Relaxed point defects in Ta4AlC3 (P63/mmc)

Each is one defect in a periodic cell, named by the atoms that it adds and removes. Nearby atoms may have rearranged, and its site needn't be the most stable one. Unless it was free, the lattice is the bulk crystal's, which may come from another functional.

Sr in place of one Ta atom (Al14C42SrTa55), relaxed in r2SCAN:
112
Lattice="-7.813 -2.7065 0 6.2504 -5.413 0 0 0 24.1672" pbc="T T T"
Ta -1.569 -6.334 1.331
Ta 1.608 -6.294 1.275
Ta -0.004 -3.659 1.275
Ta -6.263 -3.594 1.331
Ta -3.125 -3.609 1.285
Ta 3.084 -3.58 1.275
Ta -1.544 -0.899 1.331
C 1.563 -4.511 2.544
C 0.055 -7.185 2.553
C -4.698 -4.498 2.571
C -1.569 -4.526 2.571
C 4.633 -4.479 2.553
C 0 -1.868 2.553
C -3.109 -1.802 2.571
Ta -3.168 -5.382 3.768
Ta 0.026 -5.384 3.754
Ta 3.087 -5.405 3.754
Ta -1.568 -2.759 3.768
Ta -4.639 -2.685 3.768
Ta 1.575 -2.744 3.754
Sr 0 0 4.2
Al 1.395 -6.338 6.037
Al 3.228 -3.743 6.037
Al 0.064 -3.452 6.037
Al -1.547 -5.924 6.12
Al -5.92 -3.818 6.12
Al -3.125 -3.609 6.065
Al -1.909 -1.084 6.12
Ta 0 0 8.236
Ta -3.151 -5.394 8.32
Ta 0.01 -5.389 8.33
Ta 3.1 -5.416 8.33
Ta -4.659 -2.694 8.32
Ta -1.566 -2.738 8.32
Ta 1.578 -2.727 8.33
C -0.01 -7.22 9.474
C -4.69 -4.499 9.521
C -1.572 -4.519 9.521
C 1.563 -4.511 9.531
C 4.695 -4.518 9.474
C -3.114 -1.808 9.521
C 0.002 -1.794 9.474
Ta -1.564 -6.324 10.76
Ta 1.56 -6.316 10.78
Ta -6.257 -3.603 10.76
Ta -3.125 -3.609 10.791
Ta 0.001 -3.606 10.78
Ta 3.127 -3.611 10.78
Ta -1.554 -0.899 10.76
C -3.123 -5.416 12.109
C -0.003 -5.414 12.107
C 3.127 -5.415 12.107
C -4.691 -2.707 12.109
C -1.561 -2.703 12.109
C 1.564 -2.704 12.107
C 0 0 12.102
Ta 0 -7.217 13.434
Ta -4.689 -4.511 13.437
Ta -1.562 -4.512 13.437
Ta 1.563 -4.511 13.438
Ta 4.688 -4.511 13.434
Ta -3.125 -1.803 13.437
Ta 0 -1.804 13.434
C -1.563 -6.316 14.705
C 1.562 -6.315 14.706
C -6.251 -3.608 14.705
C -3.125 -3.609 14.705
C 0.001 -3.608 14.706
C 3.125 -3.61 14.706
C -1.562 -0.902 14.705
Ta -3.126 -5.413 15.9
Ta 0 -5.413 15.9
Ta 3.126 -5.413 15.9
Ta -4.688 -2.706 15.9
Ta -1.562 -2.707 15.9
Ta 1.562 -2.706 15.9
Ta 0 0 15.9
Al 0.001 -7.219 18.119
Al -4.687 -4.511 18.119
Al -1.563 -4.51 18.119
Al 1.563 -4.511 18.118
Al 4.689 -4.509 18.119
Al -3.126 -1.805 18.119
Al -0.002 -1.805 18.119
Ta -3.125 -5.412 20.337
Ta 0.001 -5.414 20.333
Ta 3.126 -5.411 20.333
Ta -4.687 -2.707 20.337
Ta -1.563 -2.707 20.337
Ta 1.561 -2.707 20.333
Ta 0 0 20.338
C -1.561 -6.318 21.534
C 1.563 -6.316 21.533
C -6.253 -3.609 21.534
C -3.125 -3.609 21.535
C -0.001 -3.609 21.533
C 3.126 -3.608 21.533
C -1.561 -0.9 21.534
Ta 0.001 -7.214 22.812
Ta -4.693 -4.51 22.808
Ta -1.561 -4.516 22.808
Ta 1.563 -4.511 22.8
Ta 4.684 -4.511 22.812
Ta -3.121 -1.8 22.808
Ta 0.002 -1.807 22.812
C -3.126 -5.41 24.133
C 0 -5.433 24.118
C 3.143 -5.403 24.118
C -4.684 -2.707 24.133
C -1.565 -2.709 24.133
C 1.545 -2.696 24.118
C 0 0 24.139

Sr in place of one Al atom (Al13C42SrTa56), relaxed in r2SCAN:
112
Lattice="-7.813 -2.7065 0 6.2504 -5.413 0 0 0 24.1672" pbc="T T T"
Ta -1.561 -6.314 1.288
Ta 1.571 -6.318 1.281
Ta -6.239 -3.607 1.274
Ta -3.123 -3.6 1.281
Ta -0.003 -3.599 1.274
Ta 3.122 -3.616 1.274
Ta -1.568 -0.905 1.281
C -0.003 -7.212 2.546
C -4.699 -4.49 2.543
C -1.562 -4.516 2.546
C 1.588 -4.509 2.543
C 4.696 -4.508 2.546
C -0.009 -1.824 2.543
C -3.123 -1.803 2.576
Ta -3.192 -5.37 3.693
Ta 0.073 -5.373 3.693
Ta 1.564 -2.705 3.741
Ta 0 -0.08 3.693
Ta 3.168 -5.402 3.775
Ta -4.715 -2.676 3.775
Ta -1.572 -2.746 3.775
Sr -1.56 -6.314 6.043
Al 1.618 -6.231 6.043
Al -6.292 -3.677 6.043
Al -3.221 -3.603 6.043
Al 0.084 -3.61 6.043
Al 3.089 -3.535 6.043
Al -1.515 -0.988 6.043
Ta 3.168 -5.401 8.31
Ta -4.714 -2.675 8.31
Ta -1.571 -2.745 8.31
Ta 1.565 -2.705 8.345
Ta -3.192 -5.37 8.392
Ta 0.073 -5.373 8.392
Ta 0.001 -0.079 8.392
C -0.002 -7.212 9.539
C -4.698 -4.489 9.542
C -1.561 -4.516 9.539
C 1.589 -4.509 9.542
C 4.696 -4.507 9.54
C -3.123 -1.803 9.509
C -0.009 -1.824 9.542
Ta -1.56 -6.314 10.797
Ta 1.572 -6.318 10.805
Ta -6.238 -3.607 10.811
Ta -3.122 -3.599 10.804
Ta -0.002 -3.599 10.811
Ta 3.123 -3.616 10.811
Ta -1.567 -0.905 10.805
C -3.121 -5.407 12.137
C 0.006 -5.415 12.137
C 3.13 -5.412 12.137
C 6.249 -5.413 12.137
C -4.686 -2.703 12.137
C -1.561 -2.706 12.137
C 1.565 -2.705 12.141
Ta 0.002 -7.216 13.461
Ta -4.686 -4.509 13.461
Ta -1.559 -4.51 13.461
Ta 1.566 -4.509 13.461
Ta 4.69 -4.509 13.461
Ta -3.123 -1.803 13.461
Ta 0.003 -1.804 13.461
C -1.56 -6.314 14.726
C 1.566 -6.314 14.727
C -6.249 -3.608 14.729
C -3.123 -3.606 14.727
C 0.004 -3.607 14.729
C 3.127 -3.606 14.729
C -1.561 -0.902 14.727
Ta -1.56 -8.117 15.921
Ta -3.122 -5.412 15.921
Ta 0.002 -5.412 15.921
Ta 3.128 -5.411 15.922
Ta -4.686 -2.705 15.922
Ta -1.56 -2.706 15.922
Ta 1.565 -2.705 15.92
Al 0.001 -7.216 18.126
Al -4.684 -4.509 18.126
Al -1.559 -4.511 18.126
Al 1.564 -4.511 18.126
Al 4.691 -4.508 18.126
Al -3.123 -1.803 18.126
Al 0.001 -1.802 18.126
Ta -1.561 -8.117 20.332
Ta -3.122 -5.412 20.332
Ta 0.001 -5.413 20.332
Ta 3.128 -5.411 20.33
Ta -4.687 -2.705 20.33
Ta -1.56 -2.706 20.33
Ta 1.565 -2.705 20.332
C -1.561 -6.314 21.526
C 1.566 -6.314 21.525
C -6.249 -3.609 21.523
C -3.124 -3.607 21.525
C 0.003 -3.608 21.523
C 3.126 -3.606 21.523
C -1.561 -0.902 21.525
Ta 0.001 -7.217 22.791
Ta -4.687 -4.509 22.791
Ta -1.56 -4.51 22.791
Ta 1.565 -4.509 22.791
Ta 4.689 -4.509 22.792
Ta -3.123 -1.803 22.791
Ta 0.002 -1.804 22.791
C -3.122 -5.408 24.116
C 0.005 -5.415 24.116
C 3.129 -5.412 24.115
C 6.248 -5.413 24.116
C -4.687 -2.704 24.116
C -1.562 -2.707 24.115
C 1.565 -2.705 24.112

Sr in place of one C atom (Al14C41SrTa56), relaxed in r2SCAN:
112
Lattice="-7.813 -2.7065 0 6.2504 -5.413 0 0 0 24.1672" pbc="T T T"
C -1.556 -8.105 0.01
C -3.117 -5.404 0.008
C -0.001 -5.397 0.005
C 3.133 -5.399 0.008
C -4.687 -2.689 0.011
C -1.561 -2.7 0.008
C 1.566 -2.695 0.015
Ta -1.562 -6.306 1.333
Ta 1.564 -6.305 1.333
Ta -6.251 -3.596 1.337
Ta -3.124 -3.6 1.335
Ta 0 -3.601 1.333
Ta 3.128 -3.601 1.336
Ta -1.562 -0.895 1.339
C -0.001 -7.208 2.605
C -4.689 -4.504 2.604
C -1.566 -4.505 2.603
C 1.562 -4.504 2.604
C 4.689 -4.504 2.605
C -3.128 -1.798 2.604
C -0.001 -1.799 2.605
Ta -1.566 -8.116 3.8
Ta -3.13 -5.409 3.801
Ta -0.003 -5.408 3.799
Ta 3.122 -5.408 3.801
Ta -4.69 -2.702 3.8
Ta -1.566 -2.703 3.8
Ta 1.559 -2.702 3.799
Al -1.577 -6.322 6.014
Al 1.553 -6.316 6.016
Al -6.265 -3.619 6.015
Al -3.145 -3.614 6.016
Al -0.013 -3.617 6.015
Al 3.114 -3.614 6.016
Al -1.577 -0.915 6.018
Ta -3.147 -5.426 8.217
Ta -0.021 -5.435 8.218
Ta 3.105 -5.428 8.221
Ta -4.715 -2.724 8.22
Ta -1.586 -2.727 8.221
Ta 1.54 -2.727 8.221
Ta -0.027 -0.014 8.215
C -0.022 -7.235 9.427
C -4.716 -4.535 9.424
C -1.597 -4.529 9.433
C 1.546 -4.527 9.429
C 4.659 -4.541 9.438
C -3.151 -1.821 9.435
C -0.028 -1.831 9.425
Ta -1.59 -6.34 10.7
Ta 1.535 -6.322 10.717
Ta -0.019 -3.656 10.713
Ta -6.295 -3.63 10.703
Ta -3.174 -3.629 10.727
Ta 3.106 -3.623 10.732
Ta -1.573 -0.944 10.74
C -3.167 -5.454 12.03
C -0.03 -5.434 12.009
C -4.706 -2.729 12.016
C -1.597 -2.717 12.02
C 1.538 -2.744 12.026
C -0.04 -0.04 12.023
C 3.102 -5.436 12.056
Ta 0.012 -7.306 13.205
Ta -1.627 -4.452 13.217
Ta 4.65 -4.552 13.338
Ta 1.473 -4.571 13.436
Ta -4.719 -4.528 13.382
Ta -3.153 -1.831 13.406
Ta -0.022 -1.843 13.358
C -6.305 -3.59 14.625
C 3.119 -3.636 14.593
C -1.581 -0.993 14.618
C -3.182 -3.651 14.674
C 1.464 -6.282 14.752
C -0.061 -3.795 14.756
Sr -1.099 -6.05 15.573
Ta 1.585 -2.698 15.816
Ta -4.751 -2.647 15.847
Ta 3.244 -5.382 15.862
Ta -1.589 -2.82 15.875
Ta -0.057 -0.477 16.029
Ta -3.551 -5.247 16.118
Ta 0.715 -5.028 16.656
Al 4.935 -4.584 18.117
Al -1.676 -4.479 18.149
Al 0.05 -2.295 18.142
Al -3.168 -1.714 18.106
Al -0.021 -7.24 18.155
Al -4.936 -4.164 18.179
Al 2.41 -3.985 18.222
Ta -3.169 -5.409 20.321
Ta 0.022 -5.376 20.294
Ta 3.176 -5.409 20.411
Ta -7.787 -2.718 20.378
Ta -4.676 -2.664 20.418
Ta -1.577 -2.699 20.392
Ta 1.579 -2.657 20.453
C -1.549 -6.29 21.514
C 1.562 -6.272 21.563
C -6.234 -3.574 21.605
C -3.123 -3.615 21.572
C -0.003 -3.601 21.567
C 3.144 -3.594 21.599
C -1.539 -0.889 21.584
Ta 0.011 -7.192 22.834
Ta -1.556 -4.502 22.82
Ta 1.561 -4.501 22.834
Ta 4.699 -4.496 22.839
Ta -3.116 -1.787 22.848
Ta -4.675 -4.493 22.858
Ta 0.001 -1.784 22.853
